Relaxed structures: F-43m SiC(110) on I4/mmm Ca4As2O(101)

5 cells of SiC(110) on 2 of Ca4As2O(101), with [001] along [010]; the film is strained by +4.1% and +4.1% in the plane and −1.0% along its normal. The learned potential PET-MAD placed the film on the substrate, for up to three pairs of terminations. DFT then relaxed up to 6 Å on each side of the interface, with the rest of the substrate held and the rest of the film rigid, and the same atoms of each slab alone.

The interface (24 As, 60 C, 48 Ca, 12 O and 60 Si atoms), relaxed in r2SCAN+rVV10:
204
Lattice="4.5304 0 0 0 16.0123 0 0 0 57.6" pbc="T T F"
Ca 2.259 7.585 7.079
Ca 4.524 15.591 7.079
O 2.258 0.144 7.203
O 4.524 8.15 7.203
Ca 2.258 2.124 8.278
Ca 4.523 10.13 8.278
As 2.264 5.038 8.758
As 4.529 13.045 8.758
Ca 4.528 6.9 9.169
Ca 2.263 14.907 9.169
As 4.526 1.068 9.886
As 2.26 9.075 9.886
Ca 0.002 3.943 10.734
Ca 2.267 11.949 10.734
Ca 2.265 6.446 11.433
O 0 6.457 11.431
Ca 0 14.453 11.433
O 2.265 14.464 11.431
Ca 2.265 0.927 12.163
Ca 0 8.933 12.163
As 2.265 3.751 12.996
As 0 11.758 12.996
Ca 0 5.768 13.591
Ca 2.265 13.774 13.591
As 2.265 7.785 14.186
As 0 15.791 14.186
Ca 0 2.603 15.019
Ca 2.265 10.609 15.019
O 0 5.127 15.764
Ca 2.265 5.127 15.764
Ca 0 13.133 15.764
O 2.265 13.133 15.764
Ca 0 7.651 16.508
Ca 2.265 15.657 16.508
As 2.265 2.47 17.342
As 0 10.476 17.342
Ca 0 4.486 17.936
Ca 2.265 12.492 17.936
As 2.265 6.503 18.531
As 0 14.509 18.531
Ca 0 1.321 19.364
Ca 2.265 9.327 19.364
O 0 3.845 20.109
Ca 2.265 3.845 20.109
Ca 0 11.851 20.109
O 2.265 11.851 20.109
Ca 0 6.369 20.854
Ca 2.265 14.376 20.854
As 2.265 1.188 21.687
As 0 9.194 21.687
Ca 0 3.204 22.282
Ca 2.265 11.211 22.282
As 2.265 5.221 22.877
As 0 13.227 22.877
Ca 0 0.039 23.71
Ca 2.265 8.046 23.71
O 0 2.563 24.454
Ca 2.265 2.563 24.454
Ca 0 10.57 24.454
O 2.265 10.57 24.454
Ca 0 5.088 25.199
Ca 2.265 13.094 25.199
As 0 7.912 26.032
As 2.265 15.918 26.032
Ca 0 1.923 26.627
Ca 2.265 9.929 26.627
As 2.248 4.01 27.16
As 0.006 11.958 27.233
Ca 2.156 6.906 28.048
Ca 0.162 14.857 28.195
O 0.153 1.462 28.784
O 2.13 9.306 28.837
Ca 2.421 1.259 28.941
Ca 4.405 9.273 28.91
Ca 4.458 3.894 29.063
Ca 2.348 11.818 29.352
As 4.191 6.646 30.289
As 2.551 14.632 30.304
Ca 1.938 8.652 31.294
Ca 1.735 5.062 31.558
As 4.113 10.632 31.573
As 3.788 2.954 31.692
Ca 1.183 0.861 31.93
Ca 0.725 13.267 32.097
C 2.168 8.595 33.835
Si 3.143 10.264 33.779
Si 3.084 3.665 33.898
C 2.147 5.346 33.908
C 2.093 11.878 33.928
C 2.026 15.034 33.933
C 2.021 2.109 34.032
Si 2.994 6.974 34.061
Si 2.929 0.599 34.249
Si 2.897 13.432 34.227
Si 0.919 5.358 35.318
C 4.376 6.981 35.318
Si 0.94 8.606 35.263
C 4.343 10.206 35.304
Si 0.902 11.779 35.349
Si 0.865 2.189 35.435
C 4.319 3.765 35.368
C 4.344 13.419 35.382
Si 0.878 15.016 35.43
C 4.319 0.57 35.45
Si 3.159 3.796 36.907
C 2.037 5.383 36.903
Si 3.168 6.988 36.89
C 2.046 8.592 36.873
Si 3.18 10.176 36.862
C 2.037 11.779 36.914
Si 3.121 0.594 36.989
C 2.025 2.193 36.965
Si 3.132 13.378 36.959
C 2.028 14.99 36.956
C 4.303 3.789 38.44
Si 0.902 5.386 38.428
C 4.312 6.987 38.424
Si 0.908 8.588 38.411
C 4.306 10.184 38.42
Si 0.9 11.767 38.436
C 4.313 13.385 38.443
C 4.312 0.583 38.459
Si 0.892 2.203 38.462
Si 0.888 14.989 38.463
Si 3.159 0.581 39.968
C 2.041 2.182 39.967
Si 3.159 3.783 39.968
C 2.041 5.384 39.967
Si 3.159 6.986 39.968
C 2.041 8.587 39.967
Si 3.159 10.188 39.968
C 2.041 11.789 39.967
Si 3.159 13.39 39.968
C 2.041 14.992 39.967
C 4.306 0.581 41.489
Si 0.894 2.182 41.49
C 4.306 3.783 41.489
Si 0.894 5.384 41.49
C 4.306 6.985 41.489
Si 0.894 8.587 41.49
C 4.306 10.188 41.489
Si 0.894 11.789 41.49
C 4.306 13.39 41.489
Si 0.894 14.992 41.49
Si 3.159 0.581 43.012
C 2.041 2.182 43.011
Si 3.159 3.783 43.012
C 2.041 5.384 43.011
Si 3.159 6.986 43.012
C 2.041 8.587 43.011
Si 3.159 10.188 43.012
C 2.041 11.789 43.011
Si 3.159 13.39 43.012
C 2.041 14.992 43.011
C 4.306 0.581 44.533
Si 0.894 2.182 44.534
C 4.306 3.783 44.533
Si 0.894 5.384 44.534
C 4.306 6.985 44.533
Si 0.894 8.587 44.534
C 4.306 10.188 44.533
Si 0.894 11.789 44.534
C 4.306 13.39 44.533
Si 0.894 14.992 44.534
Si 3.163 0.58 46.055
C 2.047 2.182 46.056
Si 3.163 3.783 46.055
C 2.047 5.384 46.056
Si 3.163 6.985 46.055
C 2.047 8.587 46.056
Si 3.163 10.188 46.055
C 2.047 11.789 46.056
Si 3.163 13.39 46.055
C 2.047 14.992 46.056
C 4.301 0.581 47.577
Si 0.891 2.181 47.556
C 4.301 3.783 47.577
Si 0.891 5.384 47.556
C 4.301 6.985 47.577
Si 0.891 8.586 47.556
C 4.301 10.188 47.577
Si 0.891 11.789 47.556
C 4.301 13.39 47.577
Si 0.891 14.991 47.556
C 2.083 2.18 49.135
C 2.083 5.383 49.135
C 2.083 8.585 49.135
C 2.083 11.788 49.135
C 2.083 14.99 49.135
Si 3.161 0.578 49.151
Si 3.161 3.78 49.151
Si 3.161 6.983 49.151
Si 3.161 10.185 49.151
Si 3.161 13.388 49.151
Si 0.67 2.181 50.343
Si 0.67 5.384 50.343
Si 0.67 8.586 50.343
Si 0.67 11.789 50.343
Si 0.67 14.991 50.343
C 4.404 0.578 50.53
C 4.404 3.78 50.53
C 4.404 6.983 50.53
C 4.404 10.185 50.53
C 4.404 13.388 50.53

The strained slab of F-43m SiC(110) alone (60 C and 60 Si atoms), relaxed in r2SCAN+rVV10:
120
Lattice="4.5304 0 0 0 16.0123 0 0 0 30.24" pbc="T T F"
C 2.137 2.164 6.823
C 2.138 5.367 6.823
C 2.135 8.571 6.824
C 2.134 11.774 6.823
C 2.135 14.975 6.823
Si 2.954 0.563 7.001
Si 2.954 3.766 7.001
Si 2.953 6.97 7.001
Si 2.952 10.173 7.001
Si 2.952 13.375 7
C 4.35 0.564 8.231
Si 0.9 2.165 8.206
C 4.351 3.767 8.231
Si 0.9 5.369 8.207
C 4.35 6.969 8.231
Si 0.898 8.571 8.207
C 4.349 10.172 8.23
Si 0.897 11.774 8.206
C 4.348 13.375 8.23
Si 0.899 14.975 8.208
Si 3.148 0.564 9.798
C 2.029 2.167 9.79
Si 3.149 3.768 9.797
C 2.028 5.368 9.791
Si 3.149 6.969 9.798
C 2.027 8.569 9.791
Si 3.148 10.171 9.797
C 2.027 11.771 9.789
Si 3.147 13.373 9.797
C 2.028 14.975 9.792
C 4.307 0.566 11.309
Si 0.897 2.167 11.308
C 4.307 3.767 11.309
Si 0.897 5.369 11.308
C 4.307 6.97 11.31
Si 0.896 8.572 11.309
C 4.306 10.173 11.309
Si 0.897 11.773 11.308
C 4.306 13.374 11.309
Si 0.896 14.976 11.309
Si 3.157 0.566 12.838
C 2.038 2.167 12.837
Si 3.157 3.769 12.838
C 2.038 5.37 12.837
Si 3.157 6.971 12.838
C 2.038 8.572 12.837
Si 3.157 10.174 12.838
C 2.038 11.775 12.837
Si 3.157 13.376 12.838
C 2.038 14.977 12.837
C 4.304 0.566 14.359
Si 0.891 2.168 14.36
C 4.304 3.769 14.359
Si 0.891 5.37 14.36
C 4.304 6.971 14.359
Si 0.891 8.572 14.36
C 4.304 10.174 14.359
Si 0.891 11.775 14.36
C 4.304 13.376 14.359
Si 0.891 14.977 14.36
Si 3.157 0.566 15.882
C 2.038 2.167 15.881
Si 3.157 3.769 15.882
C 2.038 5.37 15.881
Si 3.157 6.971 15.882
C 2.038 8.572 15.881
Si 3.157 10.174 15.882
C 2.038 11.775 15.881
Si 3.157 13.376 15.882
C 2.038 14.977 15.881
C 4.304 0.566 17.403
Si 0.891 2.168 17.404
C 4.304 3.769 17.403
Si 0.891 5.37 17.404
C 4.304 6.971 17.403
Si 0.891 8.572 17.404
C 4.304 10.174 17.403
Si 0.891 11.775 17.404
C 4.304 13.376 17.403
Si 0.891 14.977 17.404
Si 3.16 0.566 18.925
C 2.045 2.167 18.926
Si 3.16 3.769 18.925
C 2.045 5.37 18.926
Si 3.16 6.971 18.925
C 2.045 8.572 18.926
Si 3.16 10.174 18.925
C 2.045 11.775 18.926
Si 3.16 13.376 18.925
C 2.045 14.977 18.926
C 4.299 0.566 20.447
Si 0.889 2.167 20.426
C 4.299 3.769 20.447
Si 0.889 5.369 20.426
C 4.299 6.971 20.447
Si 0.889 8.572 20.426
C 4.299 10.174 20.447
Si 0.889 11.774 20.426
C 4.299 13.376 20.447
Si 0.889 14.977 20.426
Si 3.159 0.564 22.021
C 2.08 2.166 22.005
Si 3.159 3.766 22.021
C 2.08 5.368 22.005
Si 3.159 6.968 22.021
C 2.08 8.571 22.005
Si 3.159 10.171 22.021
C 2.08 11.773 22.005
Si 3.159 13.373 22.021
C 2.08 14.976 22.005
Si 0.668 2.167 23.213
Si 0.668 5.369 23.213
Si 0.668 8.572 23.213
Si 0.668 11.774 23.213
Si 0.668 14.977 23.213
C 4.402 0.564 23.4
C 4.402 3.766 23.4
C 4.402 6.969 23.4
C 4.402 10.171 23.4
C 4.402 13.374 23.4

The interface (24 As, 60 C, 48 Ca, 12 O and 60 Si atoms), relaxed in r2SCAN+rVV10:
204
Lattice="4.5304 0 0 0 16.0123 0 0 0 57.6" pbc="T T F"
Ca 2.25 2.247 7.074
Ca 4.516 10.253 7.074
As 2.267 4.89 7.625
As 0.002 12.896 7.625
Ca 0 6.726 7.746
Ca 2.266 14.732 7.746
As 4.519 0.967 8.416
As 2.254 8.973 8.416
Ca 4.529 3.835 9.498
Ca 2.264 11.842 9.498
Ca 2.265 6.386 10.089
O 4.529 6.451 10.06
Ca 0 14.392 10.089
O 2.264 14.457 10.06
Ca 2.266 0.828 10.802
Ca 0.001 8.834 10.802
As 2.265 3.701 11.717
As 4.53 11.707 11.717
Ca 0 5.768 12.253
Ca 2.265 13.774 12.253
As 2.265 7.785 12.848
As 0 15.791 12.848
Ca 0 2.603 13.681
Ca 2.265 10.609 13.681
O 0 5.127 14.425
Ca 2.265 5.127 14.425
Ca 0 13.133 14.425
O 2.265 13.133 14.425
Ca 0 7.651 15.17
Ca 2.265 15.657 15.17
As 2.265 2.47 16.003
As 0 10.476 16.003
Ca 0 4.486 16.598
Ca 2.265 12.492 16.598
As 2.265 6.503 17.193
As 0 14.509 17.193
Ca 0 1.321 18.026
Ca 2.265 9.327 18.026
O 0 3.845 18.771
Ca 2.265 3.845 18.771
Ca 0 11.851 18.771
O 2.265 11.851 18.771
Ca 0 6.369 19.515
Ca 2.265 14.376 19.515
As 2.265 1.188 20.349
As 0 9.194 20.349
Ca 0 3.204 20.943
Ca 2.265 11.211 20.943
As 2.265 5.221 21.538
As 0 13.227 21.538
Ca 0 0.039 22.371
Ca 2.265 8.046 22.371
O 0 2.563 23.116
Ca 2.265 2.563 23.116
Ca 0 10.57 23.116
O 2.265 10.57 23.116
Ca 0 5.088 23.861
Ca 2.265 13.094 23.861
As 0 7.912 24.694
As 2.265 15.918 24.694
Ca 0 1.923 25.289
Ca 2.265 9.929 25.289
As 2.265 3.939 25.883
As 0 11.945 25.883
Ca 2.265 6.764 26.717
Ca 0 14.77 26.717
O 0.056 1.122 27.447
O 2.216 9.185 27.4
Ca 4.48 9.265 27.431
Ca 2.321 1.251 27.453
Ca 0.009 3.831 28.161
Ca 2.251 11.861 28.21
As 4.392 6.612 28.96
As 2.427 14.688 29.27
Ca 2.104 8.802 29.646
Ca 0.174 0.762 29.677
As 2.341 2.701 30.03
As 4.458 10.779 29.994
Ca 2.145 5.539 30.783
Ca 0.08 13.536 31.021
O 1.937 7.592 31.512
Ca 4.245 8.118 31.621
Ca 2.611 0.499 31.948
O 0.553 15.749 32.226
C 3.789 4.588 33.946
C 3.732 14.115 33.918
Si 0.169 15.735 33.871
C 3.74 1.359 33.982
C 3.783 10.932 34.037
Si 0.06 2.952 34.134
C 3.854 7.778 34.08
Si 0.125 6.163 34.219
Si 0.054 12.539 34.215
Si 0.119 9.387 34.312
C 1.451 15.755 35.334
Si 2.547 1.349 35.39
C 1.458 2.962 35.39
Si 2.567 4.558 35.38
C 1.508 6.161 35.443
Si 2.587 7.764 35.436
Si 2.56 10.963 35.429
C 1.463 12.558 35.43
Si 2.549 14.157 35.365
C 1.514 9.363 35.487
C 3.687 14.17 36.945
Si 0.288 15.764 36.916
C 3.688 1.35 36.955
Si 0.277 2.951 36.965
C 3.695 4.552 36.961
Si 0.284 6.157 36.993
C 3.702 7.76 37.002
Si 0.282 9.365 37.02
C 3.693 10.971 36.996
Si 0.275 12.572 36.991
Si 2.561 1.347 38.48
C 1.436 2.952 38.483
Si 2.558 4.55 38.486
C 1.442 6.154 38.497
Si 2.558 7.756 38.507
C 1.443 9.362 38.509
Si 2.554 10.971 38.503
C 1.439 12.572 38.494
Si 2.56 14.178 38.478
C 1.431 15.768 38.467
C 3.7 1.355 40.019
Si 0.288 2.956 40.019
C 3.7 4.557 40.019
Si 0.288 6.159 40.019
C 3.7 7.76 40.019
Si 0.288 9.361 40.019
C 3.7 10.962 40.019
Si 0.288 12.563 40.019
C 3.7 14.165 40.019
Si 0.288 15.766 40.019
Si 2.553 1.355 41.541
C 1.435 2.956 41.541
Si 2.553 4.557 41.541
C 1.435 6.158 41.541
Si 2.553 7.76 41.541
C 1.435 9.361 41.541
Si 2.553 10.962 41.541
C 1.435 12.563 41.541
Si 2.553 14.165 41.541
C 1.435 15.766 41.541
C 3.7 1.355 43.063
Si 0.288 2.956 43.063
C 3.7 4.557 43.063
Si 0.288 6.159 43.063
C 3.7 7.76 43.063
Si 0.288 9.361 43.063
C 3.7 10.962 43.063
Si 0.288 12.563 43.063
C 3.7 14.165 43.063
Si 0.288 15.766 43.063
Si 2.553 1.355 44.585
C 1.435 2.956 44.585
Si 2.553 4.557 44.585
C 1.435 6.158 44.585
Si 2.553 7.76 44.585
C 1.435 9.361 44.585
Si 2.553 10.962 44.585
C 1.435 12.563 44.585
Si 2.553 14.165 44.585
C 1.435 15.766 44.585
C 3.706 1.355 46.108
Si 0.292 2.956 46.107
C 3.706 4.557 46.108
Si 0.292 6.158 46.107
C 3.706 7.76 46.108
Si 0.292 9.361 46.107
C 3.706 10.962 46.108
Si 0.292 12.563 46.107
C 3.706 14.165 46.108
Si 0.292 15.766 46.107
Si 2.55 1.354 47.607
C 1.43 2.956 47.628
Si 2.55 4.557 47.607
C 1.43 6.158 47.628
Si 2.55 7.759 47.607
C 1.43 9.361 47.628
Si 2.55 10.962 47.607
C 1.43 12.563 47.628
Si 2.55 14.164 47.607
C 1.43 15.766 47.628
C 3.742 1.353 49.186
Si 0.29 2.953 49.202
C 3.742 4.556 49.186
Si 0.29 6.156 49.202
C 3.742 7.758 49.186
Si 0.29 9.358 49.202
C 3.742 10.96 49.186
Si 0.29 12.561 49.202
C 3.742 14.163 49.186
Si 0.29 15.763 49.202
Si 2.329 1.354 50.394
Si 2.329 4.556 50.394
Si 2.329 7.759 50.394
Si 2.329 10.961 50.394
Si 2.329 14.164 50.394
C 1.533 2.954 50.582
C 1.533 6.156 50.582
C 1.533 9.358 50.582
C 1.533 12.561 50.582
C 1.533 15.763 50.582
